Relaxed point defects in Sc4Zr3N8 (R-3m)

Each is one defect in a periodic cell, named by the atoms that it adds and removes. Nearby atoms may have rearranged, and its site needn't be the most stable one. Unless it was free, the lattice is the bulk crystal's, which may come from another functional.

One N vacancy (N47Sc24Zr18), relaxed in r2SCAN:
89
Lattice="-3.196 -1.8452 10.4256 -6.392 -7.3809 -5.2128 6.392 -7.3809 -5.2128" pbc="T T T"
N 0.052 -12.821 -9.022
Sc -1.586 -13.835 -7.796
N -1.448 -11.966 -6.524
N 0.053 -9.372 -6.522
N -3.192 -9.232 -6.515
N 3.196 -9.214 -6.505
Zr -1.599 -10.158 -5.19
Zr -0.217 -13 -5.069
Zr 1.566 -9.918 -5.071
N -1.539 -13.879 -3.869
N -0.004 -11.07 -3.902
N -3.193 -10.98 -3.89
N -4.724 -8.359 -3.89
N -1.674 -8.362 -3.893
N 1.661 -8.336 -3.872
N 4.722 -8.345 -3.884
Sc -4.839 -6.654 -2.78
Sc -3.189 -14.762 -2.587
Sc -4.77 -12.002 -2.639
Sc 1.597 -11.99 -2.64
Sc -3.19 -9.236 -2.614
Sc 3.212 -9.219 -2.584
Sc -1.634 -6.437 -2.595
Sc 1.597 -6.439 -2.587
Sc -1.586 -11.959 -2.512
Sc -0.034 -9.228 -2.528
N -3.241 -7.435 -1.359
N -1.565 -4.549 -1.358
N 0.003 -13.015 -1.313
N -3.189 -12.91 -1.292
N -4.697 -10.116 -1.313
N -1.674 -10.105 -1.314
N 1.681 -10.103 -1.318
N 3.199 -7.479 -1.323
N -6.399 -7.38 -1.29
N -0.007 -7.378 -1.292
N 1.522 -4.572 -1.334
N 0.004 -1.935 -1.327
Zr -1.592 -13.848 0.027
Zr -3.229 -11.018 -0.032
Zr -1.581 -8.296 0.036
Zr 1.618 -8.292 0.003
Zr -4.782 -8.23 -0.024
Zr 0.002 -5.543 0.006
Zr -1.631 -2.789 -0.02
Zr 1.587 -2.785 -0.019
N -4.714 -12.037 1.342
N -3.2 -9.212 1.297
N 3.203 -9.23 1.303
N -6.39 -9.146 1.331
N -0.006 -9.125 1.325
N -4.916 -6.465 1.282
N -1.529 -6.494 1.33
N 1.518 -6.49 1.318
N -0.008 -3.697 1.295
N -3.248 -3.584 1.286
N -1.649 -12.08 1.408
Sc 0.148 -12.78 2.435
Sc -3.29 -12.856 2.537
Sc -1.588 -10.153 2.629
Sc -4.828 -10.121 2.566
Sc 1.634 -10.113 2.622
Sc -6.394 -7.398 2.63
Sc -3.165 -7.391 2.606
Sc 0.003 -7.378 2.602
Sc -1.592 -4.637 2.6
Sc -0.022 -1.898 2.604
N -7.914 -8.256 3.886
N -4.865 -8.269 3.875
N -1.513 -8.255 3.888
N 1.538 -8.25 3.895
N 0.023 -5.622 3.896
N -3.192 -5.543 3.902
N -1.663 -2.731 3.878
Zr -6.345 -9.248 5.183
Zr 0.102 -9.176 5.21
Zr -4.771 -6.503 5.168
Zr -1.611 -6.486 5.217
Zr 1.563 -6.407 5.175
Zr -3.219 -3.713 5.2
Zr -1.58 -1.036 5.202
N -6.389 -7.385 6.507
N 0.011 -7.376 6.512
N -3.188 -7.294 6.527
N -1.673 -4.664 6.541
N -4.71 -4.643 6.533
Sc -3.181 -5.541 7.814
Sc -0.042 -5.522 7.803
Sc -1.611 -2.776 7.833
